Relaxed structures: Fm-3m NaCl(100) on Pnma SrZrO3(001)

6 cells of NaCl(100) on 2 of SrZrO3(001), with [011] along [010]; the film is strained by +4.5% and −1.1% in the plane and −0.5% along its normal. The learned potential PET-MAD placed the film on the substrate, for up to three pairs of terminations. DFT then relaxed up to 6 Å on each side of the interface, with the rest of the substrate held and the rest of the film rigid, and the same atoms of each slab alone.

The interface (42 Cl, 42 Na, 84 O, 28 Sr and 28 Zr atoms), relaxed in r2SCAN+rVV10:
224
Lattice="0 8.203 0 -11.6516 0 0 0 0 51.84" pbc="T T F"
O -9.732 0.054 6.742
O -3.907 0.054 6.742
O -9.732 4.051 6.742
O -3.906 4.051 6.742
O -6.043 6.154 7.245
O -0.218 6.154 7.245
Sr -8.597 6.155 7.454
Sr -2.771 6.155 7.454
Sr -8.569 2.054 7.616
Sr -2.743 2.054 7.616
O -6.005 2.052 7.69
O -0.179 2.052 7.69
Zr -11.409 4.15 7.685
Zr -5.583 4.15 7.685
Zr -11.409 8.158 7.684
Zr -5.584 8.158 7.684
O -7.525 4.293 8.837
O -1.699 4.293 8.837
O -7.524 8.012 8.838
O -1.698 8.012 8.838
O -10.53 4.355 9.439
O -4.704 4.355 9.439
O -10.528 7.947 9.436
O -4.703 7.947 9.436
O -8.913 2.052 10.109
O -3.087 2.052 10.109
Zr -8.702 0.008 10.509
Zr -2.876 0.008 10.509
Zr -8.701 4.094 10.51
Zr -2.876 4.094 10.51
Sr -6.022 6.154 10.543
Sr -0.196 6.154 10.543
Sr -11.468 2.052 10.57
Sr -5.642 2.052 10.57
O -8.619 6.153 10.919
O -2.793 6.153 10.919
O -7.064 0.313 11.762
O -1.238 0.313 11.762
O -7.064 3.789 11.762
O -1.238 3.789 11.762
O -9.977 0.313 12.198
O -4.151 0.313 12.198
O -9.977 3.789 12.198
O -4.151 3.789 12.198
O -11.544 6.152 13.005
O -5.718 6.152 13.005
Zr -5.826 0 13.425
Zr 0 0 13.425
Sr -8.561 2.051 13.39
Sr -2.735 2.051 13.39
Zr -5.826 4.102 13.425
Zr 0 4.102 13.425
Sr -8.917 6.152 13.461
Sr -3.091 6.152 13.461
O -5.933 2.051 13.846
O -0.107 2.051 13.846
O -7.5 4.414 14.653
O -1.675 4.414 14.653
O -7.5 7.89 14.653
O -1.675 7.89 14.653
O -10.413 4.414 15.089
O -4.588 4.414 15.089
O -10.413 7.89 15.089
O -4.588 7.89 15.089
O -8.846 2.051 15.896
O -3.02 2.051 15.896
Zr -8.739 0 16.316
Zr -2.913 0 16.316
Zr -8.739 4.102 16.316
Zr -2.913 4.102 16.316
Sr -6.004 6.152 16.281
Sr -0.178 6.152 16.281
Sr -11.474 2.051 16.352
Sr -5.648 2.051 16.352
O -8.631 6.152 16.737
O -2.806 6.152 16.737
O -7.064 0.313 17.544
O -1.238 0.313 17.544
O -7.064 3.789 17.544
O -1.238 3.789 17.544
O -9.977 0.313 17.98
O -4.151 0.313 17.98
O -9.977 3.789 17.98
O -4.151 3.789 17.98
O -11.544 6.152 18.787
O -5.718 6.152 18.787
Zr -5.826 0 19.207
Zr 0 0 19.207
Sr -8.561 2.051 19.172
Sr -2.735 2.051 19.172
Zr -5.826 4.102 19.207
Zr 0 4.102 19.207
Sr -8.917 6.152 19.243
Sr -3.091 6.152 19.243
O -5.933 2.051 19.628
O -0.107 2.051 19.628
O -7.5 4.414 20.435
O -1.675 4.414 20.435
O -7.5 7.89 20.435
O -1.675 7.89 20.435
O -10.405 4.406 20.868
O -4.565 4.421 20.878
O -10.405 7.899 20.868
O -4.565 7.885 20.878
O -8.858 2.051 21.715
O -3.022 2.051 21.721
Sr -0.166 6.153 22.047
Sr -11.436 2.051 22.05
Sr -5.626 2.051 22.131
Zr -8.751 4.109 22.114
Zr -2.937 4.11 22.132
Sr -6.018 6.152 22.058
Zr -8.751 8.196 22.114
Zr -2.937 8.195 22.132
O -8.599 6.153 22.489
O -2.713 6.153 22.561
O -6.944 0.221 23.172
O -1.084 0.261 23.177
O -1.084 3.841 23.177
O -6.944 3.879 23.172
O -9.892 0.179 23.827
O -4.06 0.198 23.847
O -9.892 3.926 23.827
O -4.06 3.906 23.846
O -5.702 6.152 24.68
Zr -6.013 0.013 24.924
Zr -0.162 0.062 24.887
Zr -0.162 4.042 24.887
Zr -6.013 4.089 24.924
O -11.436 6.154 24.886
Sr -8.867 6.155 24.99
O -5.748 2.051 25.137
Sr -3.1 6.155 25.078
Sr -8.769 2.053 25.168
Sr -3.143 2.054 25.316
O -11.328 2.052 25.364
O -1.773 4.139 25.98
O -7.682 4.189 25.956
O -7.682 8.122 25.956
O -1.773 8.175 25.98
Cl -4.664 4.229 27.35
Cl -4.664 8.049 27.349
Na -7.163 4.162 28.14
Na -7.162 8.172 28.139
Na -2.228 4.168 28.179
Na -2.229 8.164 28.18
Cl -8.793 2.064 28.502
Cl -8.85 6.167 28.559
Na -10.594 0.053 28.714
Cl -0.758 2.065 28.72
Na -10.593 4.078 28.715
Cl -0.653 6.167 28.703
Cl -6.662 0.021 31.137
Cl -6.662 4.119 31.137
Cl -2.85 0.01 31.204
Cl -2.85 4.13 31.204
Na -8.617 2.069 31.278
Na -4.739 2.071 31.273
Na -8.634 6.171 31.285
Na -4.746 6.172 31.262
Na -0.871 6.171 31.347
Cl -10.552 0.031 31.393
Na -0.891 2.069 31.356
Cl -10.552 4.106 31.393
Na -10.574 0.019 34.054
Na -6.69 0.019 34.054
Na -2.806 0.019 34.054
Cl -8.632 2.07 34.054
Cl -4.748 2.07 34.054
Cl -0.864 2.07 34.054
Na -10.574 4.12 34.054
Na -6.69 4.12 34.054
Na -2.806 4.12 34.054
Cl -8.632 6.171 34.054
Cl -4.748 6.171 34.054
Cl -0.864 6.171 34.054
Cl -10.574 0.019 36.816
Cl -6.69 0.019 36.816
Cl -2.806 0.019 36.816
Na -8.632 2.07 36.816
Na -4.748 2.07 36.816
Na -0.864 2.07 36.816
Cl -10.574 4.12 36.816
Cl -6.69 4.12 36.816
Cl -2.806 4.12 36.816
Na -8.632 6.171 36.816
Na -4.748 6.171 36.816
Na -0.864 6.171 36.816
Na -10.574 0.019 39.578
Na -6.69 0.019 39.578
Na -2.806 0.019 39.578
Cl -8.632 2.07 39.578
Cl -4.748 2.07 39.578
Cl -0.864 2.07 39.578
Na -10.574 4.12 39.578
Na -6.69 4.12 39.578
Na -2.806 4.12 39.578
Cl -8.632 6.171 39.578
Cl -4.748 6.171 39.578
Cl -0.864 6.171 39.578
Cl -10.572 0.017 42.328
Cl -6.689 0.017 42.328
Cl -2.805 0.017 42.328
Cl -10.572 4.119 42.328
Cl -6.689 4.119 42.328
Cl -2.805 4.119 42.328
Na -8.62 2.074 42.358
Na -4.736 2.074 42.358
Na -0.852 2.074 42.358
Na -8.62 6.176 42.358
Na -4.736 6.176 42.358
Na -0.852 6.176 42.358
Na -10.57 0.017 45.049
Na -6.686 0.017 45.049
Na -2.802 0.017 45.049
Na -10.57 4.118 45.049
Na -6.686 4.118 45.049
Na -2.802 4.118 45.049
Cl -8.629 2.066 45.151
Cl -4.745 2.066 45.151
Cl -0.861 2.066 45.151
Cl -8.629 6.167 45.151
Cl -4.745 6.167 45.151
Cl -0.861 6.167 45.151

The strained slab of Fm-3m NaCl(100) alone (42 Cl and 42 Na atoms), relaxed in r2SCAN+rVV10:
84
Lattice="0 8.203 0 -11.6516 0 0 0 0 30.24" pbc="T T F"
Cl -8.645 2.082 6.79
Cl -4.76 2.086 6.792
Cl -0.878 2.078 6.784
Cl -8.645 6.184 6.789
Cl -4.761 6.188 6.791
Cl -0.879 6.179 6.791
Na -10.586 0.026 6.893
Na -6.699 0.035 6.893
Na -2.814 0.031 6.893
Na -10.585 4.13 6.889
Na -6.695 4.134 6.892
Na -2.821 4.128 6.892
Cl -10.59 0.035 9.609
Cl -6.706 0.036 9.609
Cl -2.821 0.033 9.609
Na -8.649 2.088 9.575
Na -4.759 2.088 9.574
Na -0.88 2.08 9.575
Cl -10.592 4.136 9.607
Cl -6.708 4.138 9.609
Cl -2.827 4.127 9.607
Na -8.648 6.187 9.573
Na -4.768 6.191 9.574
Na -0.884 6.179 9.575
Na -10.588 0.035 12.359
Na -6.704 0.035 12.359
Na -2.82 0.035 12.359
Cl -8.646 2.086 12.359
Cl -4.762 2.086 12.359
Cl -0.878 2.086 12.359
Na -10.588 4.136 12.359
Na -6.704 4.136 12.359
Na -2.82 4.136 12.359
Cl -8.646 6.187 12.359
Cl -4.762 6.187 12.359
Cl -0.878 6.187 12.359
Cl -10.588 0.035 15.121
Cl -6.704 0.035 15.121
Cl -2.82 0.035 15.121
Na -8.646 2.086 15.121
Na -4.762 2.086 15.121
Na -0.878 2.086 15.121
Cl -10.588 4.136 15.121
Cl -6.704 4.136 15.121
Cl -2.82 4.136 15.121
Na -8.646 6.187 15.121
Na -4.762 6.187 15.121
Na -0.878 6.187 15.121
Na -10.588 0.035 17.882
Na -6.704 0.035 17.882
Na -2.82 0.035 17.882
Cl -8.646 2.086 17.882
Cl -4.762 2.086 17.882
Cl -0.878 2.086 17.882
Na -10.588 4.136 17.882
Na -6.704 4.136 17.882
Na -2.82 4.136 17.882
Cl -8.646 6.187 17.882
Cl -4.762 6.187 17.882
Cl -0.878 6.187 17.882
Cl -10.586 0.033 20.632
Cl -6.702 0.033 20.632
Cl -2.819 0.033 20.632
Cl -10.586 4.134 20.632
Cl -6.702 4.134 20.632
Cl -2.819 4.134 20.632
Na -8.634 2.09 20.662
Na -4.75 2.09 20.662
Na -0.866 2.09 20.662
Na -8.634 6.191 20.662
Na -4.75 6.191 20.662
Na -0.866 6.191 20.662
Na -10.584 0.033 23.353
Na -6.7 0.033 23.353
Na -2.816 0.033 23.353
Na -10.584 4.134 23.353
Na -6.7 4.134 23.353
Na -2.816 4.134 23.353
Cl -8.643 2.081 23.456
Cl -4.759 2.081 23.456
Cl -0.875 2.081 23.456
Cl -8.643 6.183 23.456
Cl -4.759 6.183 23.456
Cl -0.875 6.183 23.456

The interface (42 Cl, 42 Na, 84 O, 28 Sr and 28 Zr atoms), relaxed in r2SCAN+rVV10:
224
Lattice="0 8.203 0 -11.6516 0 0 0 0 51.2" pbc="T T F"
O -7.798 0.058 6.501
O -1.972 0.058 6.501
O -9.795 3.995 6.624
O -3.969 3.995 6.624
O -11.533 6.17 7.176
O -5.707 6.17 7.176
Sr -8.857 6.202 7.458
Sr -3.032 6.202 7.458
Zr -6.155 8.143 7.526
Zr -0.329 8.143 7.526
Sr -8.7 2.092 7.55
Sr -2.874 2.092 7.55
Zr -11.448 4.144 7.614
Zr -5.622 4.144 7.614
O -5.961 2.047 7.738
O -0.136 2.047 7.738
O -7.567 4.371 8.7
O -1.741 4.371 8.7
O -10.204 8.005 8.964
O -4.378 8.005 8.964
O -7.256 7.757 9.09
O -1.43 7.757 9.09
O -10.532 4.295 9.36
O -4.706 4.295 9.36
O -8.798 2.05 10.055
O -2.972 2.05 10.055
Sr -11.504 2.05 10.449
Sr -5.678 2.05 10.449
Zr -8.694 4.105 10.441
Zr -2.868 4.105 10.441
Sr -5.908 6.191 10.455
Sr -0.083 6.191 10.455
Zr -8.762 8.201 10.454
Zr -2.936 8.201 10.454
O -8.745 6.142 10.876
O -2.919 6.142 10.876
O -7.064 0.313 11.685
O -1.238 0.313 11.685
O -7.064 3.789 11.685
O -1.238 3.789 11.685
O -9.977 0.313 12.122
O -4.151 0.313 12.122
O -9.977 3.789 12.122
O -4.151 3.789 12.122
O -11.544 6.152 12.929
O -5.718 6.152 12.929
Zr -5.826 0 13.349
Zr 0 0 13.349
Sr -8.561 2.051 13.313
Sr -2.735 2.051 13.313
Zr -5.826 4.102 13.349
Zr 0 4.102 13.349
Sr -8.917 6.152 13.385
Sr -3.091 6.152 13.385
O -5.933 2.051 13.77
O -0.107 2.051 13.77
O -7.5 4.414 14.576
O -1.675 4.414 14.576
O -7.5 7.89 14.576
O -1.675 7.89 14.576
O -10.413 4.414 15.013
O -4.588 4.414 15.013
O -10.413 7.89 15.013
O -4.588 7.89 15.013
O -8.846 2.051 15.82
O -3.02 2.051 15.82
Zr -8.739 0 16.24
Zr -2.913 0 16.24
Zr -8.739 4.102 16.24
Zr -2.913 4.102 16.24
Sr -6.004 6.152 16.204
Sr -0.178 6.152 16.204
Sr -11.474 2.051 16.276
Sr -5.648 2.051 16.276
O -8.631 6.152 16.661
O -2.806 6.152 16.661
O -7.064 0.313 17.467
O -1.238 0.313 17.467
O -7.064 3.789 17.467
O -1.238 3.789 17.467
O -9.977 0.313 17.904
O -4.151 0.313 17.904
O -9.977 3.789 17.904
O -4.151 3.789 17.904
O -11.544 6.152 18.71
O -5.718 6.152 18.71
Zr -5.826 0 19.131
Zr 0 0 19.131
Sr -8.561 2.051 19.095
Sr -2.735 2.051 19.095
Zr -5.826 4.102 19.131
Zr 0 4.102 19.131
Sr -8.917 6.152 19.167
Sr -3.091 6.152 19.167
O -5.933 2.051 19.552
O -0.107 2.051 19.552
O -7.5 4.414 20.358
O -1.675 4.414 20.358
O -7.5 7.89 20.358
O -1.675 7.89 20.358
O -10.325 7.791 20.645
O -4.548 7.865 20.717
O -10.416 4.432 20.813
O -4.589 4.386 20.813
O -2.998 2.054 21.619
O -8.917 2.046 21.71
Sr -5.688 1.992 21.986
Zr -8.797 4.128 22.026
Zr -2.911 4.098 22.027
Sr -5.946 6.144 21.975
Zr -8.764 8.162 22.007
Zr -2.885 8.187 22.024
Sr -11.587 1.993 22.106
Sr -0.117 6.168 22.081
O -8.476 6.147 22.404
O -2.821 6.154 22.428
O -7.004 3.728 23.135
O -1.108 3.921 23.105
O -10.436 0.006 23.22
O -4.495 0.241 23.333
O -7.388 0.294 23.58
O -1.595 0.355 23.596
O -4.09 3.899 23.782
O -9.876 4.158 23.809
O -5.962 6.104 24.641
O -0.325 6.212 24.715
Zr -6.008 3.995 24.786
Zr -11.423 0.01 24.949
Sr -8.73 2.007 24.933
O -11.314 2.103 24.898
Zr -0.189 4.084 24.886
Sr -8.634 6.047 24.949
Sr -2.955 5.985 24.949
Zr -5.641 8.188 24.862
Sr -3.024 1.918 25.092
O -5.67 2.011 25.248
O -1.885 3.913 25.842
O -9.694 8.017 25.84
O -7.569 3.982 25.992
O -4.111 7.902 26.081
Cl -0.578 0.781 27.522
Cl -11.08 5.025 27.504
Na -1.823 3.624 28.044
Na -8.894 3.809 27.999
Na -9.748 7.709 28.037
Na -2.732 7.747 28.049
Cl -7.745 1.441 28.09
Na -5.998 3.604 28.064
Cl -3.949 5.429 28.074
Cl -7.57 6.084 28.227
Na -5.595 7.863 28.163
Cl -3.932 1.898 28.284
Na -7.747 1.515 30.842
Na -0.017 1.51 30.806
Cl -9.673 3.582 30.759
Cl -1.831 3.61 30.832
Na -11.598 5.623 30.806
Na -3.895 5.584 30.837
Cl -1.952 7.647 30.779
Cl -9.773 7.711 30.826
Na -3.867 1.638 30.919
Cl -5.889 3.633 30.884
Na -7.727 5.743 30.886
Cl -5.729 7.753 30.906
Cl -11.634 1.554 33.613
Cl -7.751 1.554 33.613
Cl -3.867 1.554 33.613
Na -9.693 3.605 33.613
Na -5.809 3.605 33.613
Na -1.925 3.605 33.613
Cl -11.634 5.656 33.613
Cl -7.751 5.656 33.613
Cl -3.867 5.656 33.613
Na -9.693 7.706 33.613
Na -5.809 7.706 33.613
Na -1.925 7.706 33.613
Na -11.634 1.554 36.375
Na -7.751 1.554 36.375
Na -3.867 1.554 36.375
Cl -9.693 3.605 36.375
Cl -5.809 3.605 36.375
Cl -1.925 3.605 36.375
Na -11.634 5.656 36.375
Na -7.751 5.656 36.375
Na -3.867 5.656 36.375
Cl -9.693 7.706 36.375
Cl -5.809 7.706 36.375
Cl -1.925 7.706 36.375
Cl -11.634 1.554 39.136
Cl -7.751 1.554 39.136
Cl -3.867 1.554 39.136
Na -9.693 3.605 39.136
Na -5.809 3.605 39.136
Na -1.925 3.605 39.136
Cl -11.634 5.656 39.136
Cl -7.751 5.656 39.136
Cl -3.867 5.656 39.136
Na -9.693 7.706 39.136
Na -5.809 7.706 39.136
Na -1.925 7.706 39.136
Na -11.622 1.558 41.916
Na -7.738 1.558 41.916
Na -3.855 1.558 41.916
Cl -9.691 3.603 41.886
Cl -5.807 3.603 41.886
Cl -1.923 3.603 41.886
Na -11.622 5.66 41.916
Na -7.738 5.66 41.916
Na -3.855 5.66 41.916
Cl -9.691 7.704 41.886
Cl -5.807 7.704 41.886
Cl -1.923 7.704 41.886
Na -9.688 3.603 44.607
Na -5.805 3.603 44.607
Na -1.921 3.603 44.607
Na -9.688 7.704 44.607
Na -5.805 7.704 44.607
Na -1.921 7.704 44.607
Cl -11.632 1.55 44.71
Cl -7.748 1.55 44.71
Cl -3.864 1.55 44.71
Cl -11.632 5.651 44.71
Cl -7.748 5.651 44.71
Cl -3.864 5.651 44.71
